Relaxed structures: Pm-3m HoRh(111) on I41/amd Mg2NF(100)

4 cells of HoRh(111) on 2 of Mg2NF(100), with [1-21] along [010]; the film is strained by +4.6% and +0.6% in the plane and −2.2% along its normal. The learned potential PET-MAD placed the film on the substrate, for up to three pairs of terminations. DFT then relaxed up to 6 Å on each side of the interface, with the rest of the substrate held and the rest of the film rigid, and the same atoms of each slab alone.

The interface (36 F, 24 Ho, 72 Mg, 36 N and 24 Rh atoms), relaxed in r2SCAN+rVV10:
192
Lattice="8.3123 0 0 0 9.9865 0 0 0 43.2" pbc="T T F"
Mg 4.152 2.887 7.03
Mg 8.309 2.887 7.03
Mg 2.074 4.595 7.031
Mg 6.23 4.595 7.031
F 2.077 7.616 6.969
F 6.233 7.616 6.969
F 4.151 9.858 6.969
F 8.307 9.858 6.969
Mg 2.077 0.443 7.147
Mg 6.233 0.443 7.147
N 2.075 2.478 7.119
N 6.231 2.478 7.119
N 4.152 5.004 7.117
N 8.308 5.004 7.117
Mg 4.149 7.041 7.145
Mg 8.305 7.041 7.145
Mg 2.076 7.857 9.147
Mg 6.232 7.857 9.147
Mg 4.154 9.614 9.15
Mg 8.31 9.614 9.15
N 2.075 0.006 9.177
N 6.231 0.006 9.177
Mg 2.076 2.165 9.204
Mg 6.232 2.165 9.204
F 4.154 2.517 9.225
F 8.31 2.517 9.225
F 2.076 4.97 9.224
F 6.232 4.97 9.224
Mg 4.154 5.32 9.203
Mg 8.31 5.32 9.203
N 4.154 7.48 9.177
N 8.31 7.48 9.177
Mg 2.077 0.367 11.269
Mg 6.233 0.367 11.269
N 2.077 2.494 11.289
N 6.234 2.494 11.289
Mg 4.155 2.865 11.281
Mg 8.311 2.865 11.281
Mg 2.077 4.623 11.282
Mg 6.233 4.623 11.282
N 4.155 4.994 11.288
N 8.311 4.994 11.288
Mg 4.155 7.12 11.269
Mg 8.311 7.12 11.269
F 2.077 7.51 11.259
F 6.233 7.51 11.259
F 0 9.967 11.258
F 4.156 9.967 11.258
N 2.078 0 13.355
N 6.234 0 13.355
Mg 2.078 2.128 13.355
Mg 6.234 2.128 13.355
F 0 2.497 13.355
F 4.156 2.497 13.355
F 2.078 4.993 13.355
F 6.234 4.993 13.355
Mg 0 5.362 13.355
Mg 4.156 5.362 13.355
N 0 7.49 13.355
N 4.156 7.49 13.355
Mg 2.078 7.859 13.355
Mg 6.234 7.859 13.355
Mg 0 9.618 13.355
Mg 4.156 9.618 13.355
F 0 0 15.434
F 4.156 0 15.434
Mg 2.078 0.369 15.434
Mg 6.234 0.369 15.434
N 2.078 2.497 15.434
N 6.234 2.497 15.434
Mg 0 2.865 15.434
Mg 4.156 2.865 15.434
Mg 2.078 4.625 15.434
Mg 6.234 4.625 15.434
N 0 4.993 15.434
N 4.156 4.993 15.434
Mg 0 7.121 15.434
Mg 4.156 7.121 15.434
F 2.078 7.49 15.434
F 6.234 7.49 15.434
N 2.078 0 17.512
N 6.234 0 17.512
Mg 2.078 2.128 17.512
Mg 6.234 2.128 17.512
F 0 2.497 17.512
F 4.156 2.497 17.512
F 2.078 4.993 17.512
F 6.234 4.993 17.512
Mg 0 5.362 17.512
Mg 4.156 5.362 17.512
N 0 7.49 17.512
N 4.156 7.49 17.512
Mg 2.078 7.859 17.512
Mg 6.234 7.859 17.512
Mg 0 9.618 17.512
Mg 4.156 9.618 17.512
F 4.146 0.01 19.622
Mg 2.075 0.366 19.599
Mg 6.245 0.378 19.585
N 2.08 2.497 19.594
N 6.235 2.504 19.58
Mg 0.001 2.881 19.585
Mg 4.158 2.878 19.599
Mg 2.08 4.639 19.619
Mg 6.23 4.63 19.606
N 4.156 5.006 19.621
N 8.31 4.996 19.604
Mg 4.159 7.124 19.606
Mg 8.301 7.104 19.602
F 2.071 7.499 19.614
F 6.23 7.5 19.589
F 0.018 9.95 19.583
Mg 0.01 9.564 21.635
N 2.043 0.001 21.724
N 6.282 0.031 21.652
Mg 6.221 2.131 21.654
Mg 2.105 2.154 21.666
F 4.164 2.567 21.676
F 0.005 2.67 21.657
F 2.076 5.017 21.745
Mg 8.283 5.319 21.711
Mg 4.173 5.376 21.745
N 8.279 7.445 21.684
N 4.168 7.512 21.682
Mg 2.078 7.805 21.71
Mg 6.228 7.9 21.686
Mg 4.149 9.654 21.696
F 6.227 4.925 21.757
F 2.048 7.112 23.617
F 4.159 0.232 23.699
N 6.26 2.433 23.671
N 2.076 2.572 23.671
Mg 0.007 2.813 23.704
F 6.129 8.093 23.721
Mg 6.188 0.268 23.776
Mg 2.111 0.394 23.843
Mg 0.033 7.147 23.764
Mg 4.204 7.279 23.779
Mg 4.147 2.893 23.944
Mg 6.234 4.614 23.931
Mg 2.082 4.782 23.893
N 8.277 4.977 23.965
N 4.197 5.118 23.959
F 0.258 9.343 24.203
Rh 2.002 2.392 25.78
Rh 6.275 2.363 25.758
Rh 7.007 6.639 26.002
Rh 3.288 8.209 26.161
Ho 4.208 5.613 26.294
Ho 0.045 4.174 26.353
Ho 0.244 8.775 26.537
Ho 4.195 0.9 26.627
Rh 1.476 6.217 27.576
Rh 5.744 8.574 27.56
Rh 1.482 0.881 27.806
Rh 5.55 3.715 27.81
Ho 7.063 1.214 28.357
Ho 2.744 3.512 28.428
Ho 6.934 6.155 28.584
Ho 2.917 8.471 28.641
Rh 4.266 1.075 29.473
Rh 0.064 3.643 29.474
Rh 4.191 6.004 29.492
Rh 0.093 8.595 29.468
Ho 1.445 1.078 30.448
Ho 5.592 3.572 30.438
Ho 1.45 6.036 30.392
Ho 5.672 8.65 30.379
Rh 6.997 1.084 31.365
Rh 2.841 3.581 31.365
Rh 6.997 6.077 31.365
Rh 2.841 8.574 31.365
Ho 4.233 1.085 32.298
Ho 0.077 3.582 32.298
Ho 4.233 6.078 32.298
Ho 0.077 8.575 32.298
Rh 1.468 1.082 33.344
Rh 5.624 3.578 33.344
Rh 1.468 6.075 33.344
Rh 5.624 8.572 33.344
Ho 7.016 1.084 34.221
Ho 2.86 3.58 34.221
Ho 7.016 6.077 34.221
Ho 2.86 8.574 34.221
Rh 4.24 1.082 35.11
Rh 0.084 3.579 35.11
Rh 4.24 6.076 35.11
Rh 0.084 8.572 35.11
Ho 1.516 1.086 36.118
Ho 5.673 3.583 36.118
Ho 1.516 6.079 36.118
Ho 5.673 8.576 36.118

The strained slab of Pm-3m HoRh(111) alone (24 Ho and 24 Rh atoms), relaxed in r2SCAN+rVV10:
48
Lattice="8.3123 0 0 0 9.9865 0 0 0 24" pbc="T T F"
Rh 7.14 1.097 7.06
Rh 2.984 3.593 7.06
Rh 7.14 6.09 7.06
Rh 2.984 8.587 7.06
Ho 4.255 1.106 7.498
Ho 0.099 3.602 7.498
Ho 4.255 6.099 7.498
Ho 0.099 8.595 7.498
Rh 1.512 1.107 8.515
Rh 5.668 3.603 8.515
Rh 1.512 6.1 8.515
Rh 5.668 8.596 8.515
Ho 7.023 1.108 9.526
Ho 2.867 3.605 9.526
Ho 7.023 6.101 9.526
Ho 2.867 8.598 9.526
Rh 4.245 1.109 10.41
Rh 0.088 3.605 10.41
Rh 4.245 6.102 10.41
Rh 0.088 8.599 10.41
Ho 1.478 1.11 11.346
Ho 5.634 3.607 11.346
Ho 1.478 6.103 11.346
Ho 5.634 8.6 11.346
Rh 7.004 1.111 12.334
Rh 2.848 3.608 12.334
Rh 7.004 6.104 12.334
Rh 2.848 8.601 12.334
Ho 4.24 1.112 13.267
Ho 0.084 3.609 13.267
Ho 4.24 6.106 13.267
Ho 0.084 8.602 13.267
Rh 1.474 1.109 14.314
Rh 5.63 3.606 14.314
Rh 1.474 6.102 14.314
Rh 5.63 8.599 14.314
Ho 7.022 1.111 15.191
Ho 2.866 3.607 15.191
Ho 7.022 6.104 15.191
Ho 2.866 8.601 15.191
Rh 4.246 1.109 16.08
Rh 0.09 3.606 16.08
Rh 4.246 6.103 16.08
Rh 0.09 8.599 16.08
Ho 1.523 1.113 17.087
Ho 5.679 3.61 17.087
Ho 1.523 6.106 17.087
Ho 5.679 8.603 17.087

The interface (36 F, 24 Ho, 72 Mg, 36 N and 24 Rh atoms), relaxed in r2SCAN+rVV10:
192
Lattice="8.3123 0 0 0 9.9865 0 0 0 43.2" pbc="T T F"
F 2.077 7.616 6.833
F 6.233 7.616 6.833
F 4.151 9.858 6.833
F 8.307 9.858 6.833
Mg 4.152 2.887 6.894
Mg 8.309 2.887 6.894
Mg 2.074 4.595 6.895
Mg 6.23 4.595 6.895
Mg 2.077 0.443 7.011
Mg 6.233 0.443 7.011
N 2.075 2.478 6.983
N 6.231 2.478 6.983
N 4.152 5.004 6.981
N 8.308 5.004 6.981
Mg 4.149 7.041 7.009
Mg 8.305 7.041 7.009
N 2.075 0.006 9.041
N 6.231 0.006 9.041
N 4.154 7.48 9.04
N 8.31 7.48 9.04
Mg 2.076 7.857 9.011
Mg 6.232 7.857 9.011
Mg 4.154 9.614 9.014
Mg 8.31 9.614 9.014
Mg 2.076 2.165 9.068
Mg 6.232 2.165 9.068
F 4.154 2.517 9.089
F 8.31 2.517 9.089
F 2.076 4.97 9.088
F 6.232 4.97 9.088
Mg 4.154 5.32 9.067
Mg 8.31 5.32 9.067
Mg 2.077 0.367 11.133
Mg 6.233 0.367 11.133
Mg 4.155 2.865 11.145
Mg 8.311 2.865 11.145
Mg 2.077 4.623 11.146
Mg 6.233 4.623 11.146
Mg 4.155 7.12 11.133
Mg 8.311 7.12 11.133
F 2.077 7.51 11.123
F 6.233 7.51 11.123
F 0 9.967 11.122
F 4.156 9.967 11.122
N 2.077 2.494 11.153
N 6.234 2.494 11.153
N 4.155 4.994 11.152
N 8.311 4.994 11.152
N 2.078 0 13.219
N 6.234 0 13.219
Mg 2.078 2.128 13.219
Mg 6.234 2.128 13.219
F 0 2.497 13.219
F 4.156 2.497 13.219
F 2.078 4.993 13.219
F 6.234 4.993 13.219
Mg 0 5.362 13.219
Mg 4.156 5.362 13.219
N 0 7.49 13.219
N 4.156 7.49 13.219
Mg 2.078 7.859 13.219
Mg 6.234 7.859 13.219
Mg 0 9.618 13.219
Mg 4.156 9.618 13.219
F 0 0 15.297
F 4.156 0 15.297
Mg 2.078 0.369 15.297
Mg 6.234 0.369 15.297
N 2.078 2.497 15.297
N 6.234 2.497 15.297
Mg 0 2.865 15.297
Mg 4.156 2.865 15.297
Mg 2.078 4.625 15.297
Mg 6.234 4.625 15.297
N 0 4.993 15.297
N 4.156 4.993 15.297
Mg 0 7.121 15.297
Mg 4.156 7.121 15.297
F 2.078 7.49 15.297
F 6.234 7.49 15.297
N 2.078 0 17.376
N 6.234 0 17.376
Mg 2.078 2.128 17.376
Mg 6.234 2.128 17.376
F 0 2.497 17.376
F 4.156 2.497 17.376
F 2.078 4.993 17.376
F 6.234 4.993 17.376
Mg 0 5.362 17.376
Mg 4.156 5.362 17.376
N 0 7.49 17.376
N 4.156 7.49 17.376
Mg 2.078 7.859 17.376
Mg 6.234 7.859 17.376
Mg 0 9.618 17.376
Mg 4.156 9.618 17.376
Mg 6.253 0.361 19.447
N 6.245 2.504 19.447
Mg 2.063 4.592 19.448
N 4.136 4.987 19.448
F 4.128 0.013 19.48
Mg 2.046 0.376 19.482
N 2.07 2.479 19.458
Mg 4.15 2.834 19.478
Mg 0.01 2.892 19.453
Mg 6.241 4.645 19.467
N 0.013 5.017 19.469
Mg 0.027 7.119 19.49
Mg 4.144 7.135 19.452
F 6.264 7.468 19.495
F 2.062 7.588 19.482
F 0.015 9.886 19.47
Mg 6.372 2.136 21.494
F 4.093 2.362 21.525
F 0.048 2.628 21.504
F 6.3 5.074 21.516
Mg 4.053 5.351 21.47
N 4.133 7.493 21.516
Mg 4.156 9.652 21.516
N 6.266 9.973 21.497
N 2.021 0.032 21.642
Mg 2 2.172 21.619
F 1.987 4.781 21.604
Mg 0.037 5.333 21.637
Mg 6.238 7.84 21.561
Mg 2.091 7.902 21.606
Mg 8.302 9.588 21.6
N 0.054 7.46 21.688
F 4.199 0.039 23.496
Mg 6.084 0.462 23.512
N 6.264 2.486 23.519
Mg 4.228 2.865 23.518
Mg 6.169 4.545 23.483
N 4.133 4.947 23.454
Mg 4.302 6.971 23.551
F 6.17 7.568 23.609
Mg 2.267 0.315 23.735
Mg 8.146 7.194 23.846
N 2.164 2.439 23.881
Mg 2.096 4.628 23.88
N 8.199 5.046 23.904
F 2.546 7.88 24.033
F 7.891 9.736 24.038
Mg 8.237 2.781 24.255
Ho 2.672 2.428 26.148
Ho 7.519 5.142 26.153
Ho 2.828 7.639 26.307
Ho 7.379 9.968 26.303
Rh 4.423 0.043 27.13
Rh 4.382 5.108 27.12
Rh 0.202 2.547 27.208
Rh 0.272 7.554 27.2
Ho 5.736 2.587 27.893
Ho 5.765 7.519 27.998
Ho 1.671 0.071 28.215
Ho 1.717 5.024 28.162
Rh 7.19 0.059 29.008
Rh 3.03 2.545 29.035
Rh 7.211 5.046 28.994
Rh 3.016 7.56 29.049
Ho 4.452 0.074 29.935
Ho 4.456 5.039 29.926
Ho 0.203 2.569 29.997
Ho 0.222 7.528 30.008
Rh 5.785 2.552 30.817
Rh 5.779 7.55 30.845
Rh 1.644 0.058 30.923
Rh 1.656 5.048 30.902
Ho 7.163 0.056 31.868
Ho 3.007 2.553 31.868
Ho 7.163 5.049 31.868
Ho 3.007 7.546 31.868
Rh 4.4 0.052 32.828
Rh 0.244 2.549 32.828
Rh 4.4 5.045 32.828
Rh 0.244 7.542 32.828
Ho 1.629 0.053 33.725
Ho 5.785 2.55 33.725
Ho 1.629 5.046 33.725
Ho 5.785 7.543 33.725
Rh 7.153 0.048 34.748
Rh 2.996 2.545 34.748
Rh 7.153 5.041 34.748
Rh 2.996 7.538 34.748
Ho 4.396 0.049 35.803
Ho 0.24 2.546 35.803
Ho 4.396 5.043 35.803
Ho 0.24 7.539 35.803
Rh 1.512 0.037 36.27
Rh 5.668 2.533 36.27
Rh 1.512 5.03 36.27
Rh 5.668 7.527 36.27

The strained slab of Pm-3m HoRh(111) alone (24 Ho and 24 Rh atoms), relaxed in r2SCAN+rVV10:
48
Lattice="8.3123 0 0 0 9.9865 0 0 0 24" pbc="T T F"
Ho 7.157 0.064 7.068
Ho 3.001 2.561 7.068
Ho 7.157 5.058 7.068
Ho 3.001 7.554 7.068
Rh 4.427 0.064 8.019
Rh 0.271 2.561 8.019
Rh 4.427 5.057 8.019
Rh 0.271 7.554 8.019
Ho 1.646 0.064 8.889
Ho 5.802 2.561 8.889
Ho 1.646 5.057 8.889
Ho 5.802 7.554 8.889
Rh 7.193 0.064 9.768
Rh 3.037 2.561 9.769
Rh 7.193 5.057 9.768
Rh 3.037 7.554 9.768
Ho 4.42 0.064 10.78
Ho 0.264 2.56 10.78
Ho 4.42 5.057 10.78
Ho 0.264 7.553 10.78
Rh 1.65 0.064 11.688
Rh 5.806 2.56 11.688
Rh 1.65 5.057 11.688
Rh 5.806 7.553 11.688
Ho 7.179 0.062 12.682
Ho 3.023 2.559 12.682
Ho 7.179 5.056 12.682
Ho 3.023 7.552 12.682
Rh 4.417 0.059 13.641
Rh 0.261 2.555 13.641
Rh 4.417 5.052 13.641
Rh 0.261 7.548 13.641
Ho 1.645 0.059 14.539
Ho 5.801 2.556 14.539
Ho 1.645 5.053 14.539
Ho 5.801 7.549 14.539
Rh 7.169 0.054 15.561
Rh 3.013 2.551 15.561
Rh 7.169 5.048 15.561
Rh 3.013 7.544 15.561
Ho 4.412 0.056 16.616
Ho 0.256 2.552 16.616
Ho 4.412 5.049 16.616
Ho 0.256 7.546 16.616
Rh 1.529 0.043 17.083
Rh 5.685 2.54 17.083
Rh 1.529 5.036 17.083
Rh 5.685 7.533 17.083
